Relaxed structures: F-43m CdS(110) on Pm-3m Mg3NF3(100)

3 cells of CdS(110) on 4 of Mg3NF3(100), with [001] along [011]; the film is strained by +0.9% and −4.9% in the plane and +1.7% along its normal. The learned potential PET-MAD placed the film on the substrate, for up to three pairs of terminations. DFT then relaxed up to 6 Å on each side of the interface, with the rest of the substrate held and the rest of the film rigid, and the same atoms of each slab alone.

The interface (33 Cd, 60 F, 60 Mg, 20 N and 33 S atoms), relaxed in r2SCAN+rVV10:
206
Lattice="4.1812 4.1812 0 -8.3625 8.3625 0 0 0 56" pbc="T T F"
F -0.005 2.088 6.662
Mg 2.087 2.087 6.731
F -2.097 4.179 6.661
F 2.084 4.179 6.661
F -4.186 6.27 6.662
Mg -2.095 6.268 6.731
F -0.005 6.27 6.662
Mg 2.087 6.268 6.731
F -6.278 8.361 6.661
F -2.097 8.361 6.661
Mg -2.095 10.449 6.731
F -4.186 10.451 6.662
Mg -0.003 2.087 8.759
N 2.087 2.088 8.784
Mg -2.096 4.179 8.757
F -0.004 4.179 8.796
Mg 2.085 4.179 8.757
F 4.178 4.179 8.796
Mg -4.185 6.269 8.759
N -2.094 6.269 8.784
Mg -0.004 6.269 8.759
N 2.087 6.269 8.784
Mg -6.277 8.36 8.757
F -4.185 8.361 8.796
Mg -2.096 8.36 8.757
F -0.004 8.361 8.796
Mg -4.185 10.45 8.759
N -2.094 10.451 8.784
F -0.002 2.089 10.876
Mg 2.089 2.089 10.875
F -2.094 4.18 10.876
F 2.087 4.18 10.876
F -4.183 6.271 10.876
Mg -2.092 6.271 10.875
F -0.002 6.271 10.876
Mg 2.089 6.271 10.875
F -6.276 8.361 10.876
F -2.094 8.361 10.876
F -4.183 10.452 10.876
Mg -2.092 10.452 10.875
F 0 0 12.971
N -2.091 2.091 12.971
Mg 0 2.091 12.971
N 2.091 2.091 12.971
F -4.181 4.181 12.971
Mg -2.091 4.181 12.971
F 0 4.181 12.971
Mg 2.091 4.181 12.971
N -6.272 6.272 12.971
Mg -4.181 6.272 12.971
N -2.091 6.272 12.971
Mg 0 6.272 12.971
Mg -6.272 8.363 12.971
F -4.181 8.363 12.971
Mg -2.091 8.363 12.971
Mg -4.181 10.453 12.971
Mg -2.091 2.091 15.062
F 0 2.091 15.062
Mg 2.091 2.091 15.062
F -2.091 4.181 15.062
F 2.091 4.181 15.062
Mg -6.272 6.272 15.062
F -4.181 6.272 15.062
Mg -2.091 6.272 15.062
F 0 6.272 15.062
F -6.272 8.363 15.062
F -2.091 8.363 15.062
F -4.181 10.453 15.062
F 0 0 17.153
N -2.091 2.091 17.153
Mg 0 2.091 17.153
N 2.091 2.091 17.153
F -4.181 4.181 17.153
Mg -2.091 4.181 17.153
F 0 4.181 17.153
Mg 2.091 4.181 17.153
N -6.272 6.272 17.153
Mg -4.181 6.272 17.153
N -2.091 6.272 17.153
Mg 0 6.272 17.153
Mg -6.272 8.363 17.153
F -4.181 8.363 17.153
Mg -2.091 8.363 17.153
Mg -4.181 10.453 17.153
Mg -2.091 2.091 19.243
F 0 2.091 19.243
Mg 2.091 2.091 19.243
F -2.091 4.181 19.243
F 2.091 4.181 19.243
Mg -6.272 6.272 19.243
F -4.181 6.272 19.243
Mg -2.091 6.272 19.243
F 0 6.272 19.243
F -6.272 8.363 19.243
F -2.091 8.363 19.243
F -4.181 10.453 19.243
N -2.094 2.101 21.337
Mg -0.011 2.094 21.33
N 2.087 2.087 21.326
F -0.003 4.187 21.342
Mg 2.087 4.192 21.331
F 4.18 4.181 21.336
N -6.261 6.269 21.337
Mg -6.268 8.352 21.33
F -4.176 8.36 21.341
Mg -4.171 10.45 21.331
Mg -2.092 4.18 21.353
Mg -4.182 6.27 21.353
N -2.093 6.27 21.374
Mg 0.001 6.275 21.367
Mg -2.088 8.363 21.367
F -0.001 8.362 21.358
F -0.04 2.115 23.437
Mg 2.056 2.058 23.376
F 2.057 4.238 23.38
F -6.248 8.323 23.437
F -4.125 10.42 23.38
Mg -2.075 2.127 23.453
F -2.107 4.14 23.503
Mg -2.136 6.227 23.487
Mg -6.236 6.287 23.452
F -4.223 6.255 23.502
F 0.049 6.291 23.489
F -2.072 8.412 23.488
F 4.18 4.181 25.287
N 2.124 2.125 25.389
Mg 2.102 4.133 25.389
Mg -4.23 10.465 25.388
N -2.075 6.288 25.531
Mg 0.086 2.066 25.611
F 0.017 4.153 25.57
Mg -0.026 6.255 25.569
Mg -2.109 8.338 25.569
Mg -6.296 8.448 25.604
F -4.21 8.38 25.566
N 2.1 6.201 25.692
N -2.163 10.464 25.691
Mg -2.051 4.221 25.808
Mg -4.143 6.313 25.809
F -4.179 4.185 25.874
Cd 2.491 5.741 27.997
Cd -2.626 10.863 27.996
S 0.792 0.801 28.054
S -1.576 4.041 28.333
S -4.326 6.794 28.332
Cd -3.879 4.49 28.981
Cd 1.935 1.948 29.937
S 1.837 4.509 30.134
S -3.866 10.213 30.131
Cd -0.582 4.842 30.482
S -1.056 7.321 30.475
Cd -3.535 7.794 30.482
S 1.127 1.145 32.276
Cd 2.793 5.434 32.303
Cd -2.948 11.173 32.302
S -1.713 3.775 32.429
S -4.606 6.668 32.429
Cd -4.165 4.217 32.481
Cd 2.044 2.063 34.467
S 1.758 4.565 34.466
Cd -0.744 4.851 34.467
S -1.03 7.353 34.466
Cd -3.531 7.638 34.467
S -3.817 10.14 34.466
S 1.061 1.081 36.573
S -1.727 3.868 36.573
Cd 2.741 5.547 36.574
S -4.514 6.656 36.573
Cd -0.047 8.335 36.574
Cd -2.834 11.122 36.574
Cd 2.044 2.063 38.68
S 1.758 4.565 38.68
Cd -0.744 4.851 38.68
S -1.03 7.353 38.68
Cd -3.531 7.638 38.68
S -3.817 10.14 38.68
S 1.061 1.081 40.786
S -1.727 3.868 40.786
Cd 2.741 5.547 40.787
S -4.514 6.656 40.786
Cd -0.047 8.335 40.787
Cd -2.834 11.122 40.787
Cd 2.044 2.063 42.894
S 1.758 4.565 42.893
Cd -0.744 4.851 42.894
S -1.03 7.353 42.893
Cd -3.531 7.638 42.894
S -3.817 10.14 42.893
Cd -1.398 1.401 44.935
Cd -4.186 4.188 44.935
Cd -6.973 6.976 44.935
S 1.102 1.115 45.039
S -1.686 3.903 45.039
S -4.473 6.69 45.039
S 1.768 4.572 47.019
S -1.019 7.359 47.019
S -3.807 10.147 47.019
Cd 2.059 2.076 47.228
Cd -0.729 4.864 47.228
Cd -3.516 7.651 47.228
Cd -1.121 1.671 48.67
Cd -3.909 4.459 48.67
Cd -6.696 7.246 48.67
S 1.164 1.17 49.372
S -1.623 3.957 49.372
S -4.411 6.745 49.372

The strained slab of F-43m CdS(110) alone (33 Cd and 33 S atoms), relaxed in r2SCAN+rVV10:
66
Lattice="4.1812 4.1812 0 -8.3625 8.3625 0 0 0 34.56" pbc="T T F"
S 1.142 1.165 6.588
S -1.645 3.951 6.588
S -4.433 6.739 6.588
Cd -1.143 1.665 7.289
Cd -3.931 4.453 7.29
Cd -6.718 7.241 7.29
Cd 2.037 2.07 8.732
Cd -0.751 4.858 8.732
Cd -3.538 7.645 8.732
S 1.746 4.566 8.941
S -1.042 7.353 8.941
S -3.829 10.141 8.941
S 1.08 1.109 10.922
S -1.707 3.897 10.922
S -4.495 6.684 10.922
Cd 2.761 5.576 11.024
Cd -0.026 8.364 11.024
Cd -2.814 11.151 11.024
Cd 2.022 2.057 13.067
S 1.736 4.559 13.066
Cd -0.765 4.845 13.067
S -1.052 7.347 13.066
Cd -3.553 7.632 13.067
S -3.839 10.134 13.066
S 1.039 1.075 15.173
S -1.748 3.863 15.173
Cd 2.719 5.542 15.173
S -4.536 6.65 15.173
Cd -0.068 8.329 15.173
Cd -2.856 11.117 15.173
Cd 2.022 2.057 17.28
S 1.736 4.559 17.28
Cd -0.765 4.845 17.28
S -1.052 7.347 17.28
Cd -3.553 7.632 17.28
S -3.839 10.134 17.28
S 1.039 1.075 19.386
S -1.748 3.863 19.386
Cd 2.719 5.542 19.387
S -4.536 6.65 19.386
Cd -0.068 8.329 19.387
Cd -2.856 11.117 19.387
Cd 2.022 2.057 21.494
S 1.736 4.559 21.493
Cd -0.765 4.845 21.494
S -1.052 7.347 21.493
Cd -3.553 7.632 21.494
S -3.839 10.134 21.493
Cd 2.761 5.576 23.535
Cd -0.026 8.364 23.535
Cd -2.813 11.151 23.535
S 1.08 1.109 23.639
S -1.707 3.897 23.639
S -4.495 6.684 23.639
S 1.747 4.566 25.619
S -1.041 7.354 25.619
S -3.828 10.141 25.619
Cd 2.037 2.071 25.828
Cd -0.75 4.858 25.828
Cd -3.538 7.646 25.828
Cd -1.143 1.666 27.27
Cd -3.93 4.453 27.27
Cd -6.718 7.241 27.27
S 1.143 1.164 27.972
S -1.645 3.952 27.972
S -4.432 6.739 27.972

The interface (33 Cd, 60 F, 60 Mg, 20 N and 33 S atoms), relaxed in r2SCAN+rVV10:
206
Lattice="4.1812 4.1812 0 -8.3625 8.3625 0 0 0 57.6" pbc="T T F"
F -0.005 4.178 7.293
F 4.177 4.178 7.293
F -4.186 8.36 7.293
F -0.005 8.36 7.293
Mg -0.005 2.087 7.503
N 2.085 2.088 7.541
Mg -2.096 4.178 7.503
Mg 2.085 4.178 7.503
Mg -4.186 6.269 7.503
N -2.096 6.269 7.541
Mg -0.005 6.269 7.503
N 2.085 6.269 7.541
Mg -6.277 8.359 7.503
Mg -2.096 8.359 7.503
Mg -4.186 10.45 7.503
N -2.096 10.45 7.541
F -0.003 2.087 9.64
Mg 2.087 2.088 9.633
F -2.096 4.179 9.64
F 2.086 4.179 9.64
F -4.184 6.269 9.64
Mg -2.095 6.269 9.633
F -0.003 6.269 9.64
Mg 2.086 6.269 9.633
F -6.277 8.36 9.64
F -2.095 8.36 9.64
F -4.184 10.45 9.64
Mg -2.095 10.45 9.633
F 0 0 11.747
Mg -0.001 2.089 11.735
N 2.09 2.09 11.742
F -4.182 4.181 11.747
Mg -2.091 4.18 11.734
F 0 4.181 11.747
Mg 2.09 4.18 11.734
Mg -4.182 6.27 11.735
N -2.091 6.271 11.742
Mg -0.001 6.27 11.735
N 2.09 6.271 11.742
Mg -6.272 8.361 11.734
F -4.182 8.362 11.747
Mg -2.091 8.361 11.734
Mg -4.182 10.451 11.735
N -2.091 10.452 11.742
Mg -2.091 2.091 13.837
F 0 2.091 13.837
Mg 2.091 2.091 13.837
F -2.091 4.181 13.837
F 2.091 4.181 13.837
Mg -6.272 6.272 13.837
F -4.181 6.272 13.837
Mg -2.091 6.272 13.837
F 0 6.272 13.837
F -6.272 8.363 13.837
F -2.091 8.363 13.837
F -4.181 10.453 13.837
F 0 0 15.928
N -2.091 2.091 15.928
Mg 0 2.091 15.928
N 2.091 2.091 15.928
F -4.181 4.181 15.928
Mg -2.091 4.181 15.928
F 0 4.181 15.928
Mg 2.091 4.181 15.928
N -6.272 6.272 15.928
Mg -4.181 6.272 15.928
N -2.091 6.272 15.928
Mg 0 6.272 15.928
Mg -6.272 8.363 15.928
F -4.181 8.363 15.928
Mg -2.091 8.363 15.928
Mg -4.181 10.453 15.928
Mg -2.091 2.091 18.018
F 0 2.091 18.018
Mg 2.091 2.091 18.018
F -2.091 4.181 18.018
F 2.091 4.181 18.018
Mg -6.272 6.272 18.018
F -4.181 6.272 18.018
Mg -2.091 6.272 18.018
F 0 6.272 18.018
F -6.272 8.363 18.018
F -2.091 8.363 18.018
F -4.181 10.453 18.018
F 0 0 20.109
N -2.091 2.091 20.109
Mg 0 2.091 20.109
N 2.091 2.091 20.109
F -4.181 4.181 20.109
Mg -2.091 4.181 20.109
F 0 4.181 20.109
Mg 2.091 4.181 20.109
N -6.272 6.272 20.109
Mg -4.181 6.272 20.109
N -2.091 6.272 20.109
Mg 0 6.272 20.109
Mg -6.272 8.363 20.109
F -4.181 8.363 20.109
Mg -2.091 8.363 20.109
Mg -4.181 10.453 20.109
F -0.025 2.099 22.195
F -2.106 4.179 22.238
F 2.08 4.2 22.191
F -4.176 6.252 22.23
Mg -2.096 6.279 22.235
F -0.01 6.273 22.231
Mg 2.069 6.274 22.216
F -6.265 8.342 22.189
F -2.083 8.345 22.225
F -4.166 10.445 22.184
Mg -2.086 10.416 22.216
Mg -6.258 10.461 22.182
F 0.001 0.004 24.237
N -6.262 10.458 24.219
Mg 0.014 2.083 24.257
F -0.012 4.177 24.298
Mg 2.092 4.172 24.309
N 2.074 6.249 24.348
Mg -4.203 6.267 24.346
Mg -0.011 6.252 24.344
Mg -6.27 8.362 24.258
F -4.18 8.351 24.276
N -2.105 10.44 24.324
Mg -4.181 10.45 24.29
Mg -2.104 4.158 24.363
N -2.093 6.263 24.367
F -0.017 8.339 24.374
Mg -2.111 8.357 24.424
Mg -6.262 10.428 26.249
F 0.116 2.089 26.3
F -6.262 8.441 26.288
Mg -1.863 2.057 26.433
F -2.101 4.101 26.401
F 2.135 4.107 26.411
Mg -2.216 6.165 26.438
F -4.234 6.314 26.393
Mg -6.309 6.412 26.416
F -4.25 10.48 26.382
F -2.212 8.351 26.644
F -0.241 6.133 26.878
S -1.42 1.657 28.949
S -3.931 4.534 28.92
S -6.819 7.054 28.93
Cd 0.314 6.261 29.158
Cd 3.403 3.517 29.271
Cd -2.169 8.825 29.255
S 2.123 2.221 31
Cd -0.385 2.592 31.03
Cd -5.884 8.073 31.02
S -0.67 5.071 31.103
S -3.405 7.774 31.119
Cd -3.193 5.243 31.154
S -1.306 1.531 33.147
S -6.925 7.149 33.147
Cd 3.097 3.19 33.151
S -4.164 4.293 33.24
Cd 0.378 5.986 33.202
Cd -2.471 8.833 33.205
S 2.138 2.231 35.279
Cd -0.363 2.516 35.279
S -0.649 5.019 35.279
Cd -3.15 5.304 35.279
S -3.437 7.806 35.279
Cd -5.938 8.091 35.279
S -1.346 1.534 37.386
Cd 3.121 3.213 37.386
S -4.134 4.322 37.386
Cd 0.334 6.001 37.386
S -6.921 7.109 37.386
Cd -2.454 8.788 37.386
S 2.138 2.231 39.492
Cd -0.363 2.516 39.493
S -0.649 5.019 39.492
Cd -3.15 5.304 39.493
S -3.437 7.806 39.492
Cd -5.938 8.091 39.493
S -1.346 1.534 41.599
Cd 3.121 3.213 41.6
S -4.134 4.322 41.599
Cd 0.334 6.001 41.6
S -6.921 7.109 41.599
Cd -2.454 8.788 41.6
S 2.138 2.231 43.706
Cd -0.363 2.516 43.706
S -0.649 5.019 43.706
Cd -3.15 5.304 43.706
S -3.437 7.806 43.706
Cd -5.938 8.091 43.706
Cd 3.164 3.248 45.748
Cd 0.376 6.035 45.748
Cd -2.411 8.823 45.748
S -1.305 1.568 45.852
S -4.092 4.356 45.852
S -6.88 7.143 45.852
S 2.149 2.238 47.832
S -0.639 5.025 47.832
S -3.426 7.813 47.832
Cd -0.348 2.53 48.041
Cd -3.135 5.317 48.041
Cd -5.923 8.104 48.041
Cd 3.441 3.519 49.483
Cd 0.653 6.306 49.483
Cd -2.134 9.093 49.483
S -1.243 1.623 50.185
S -4.03 4.411 50.185
S -6.817 7.198 50.185
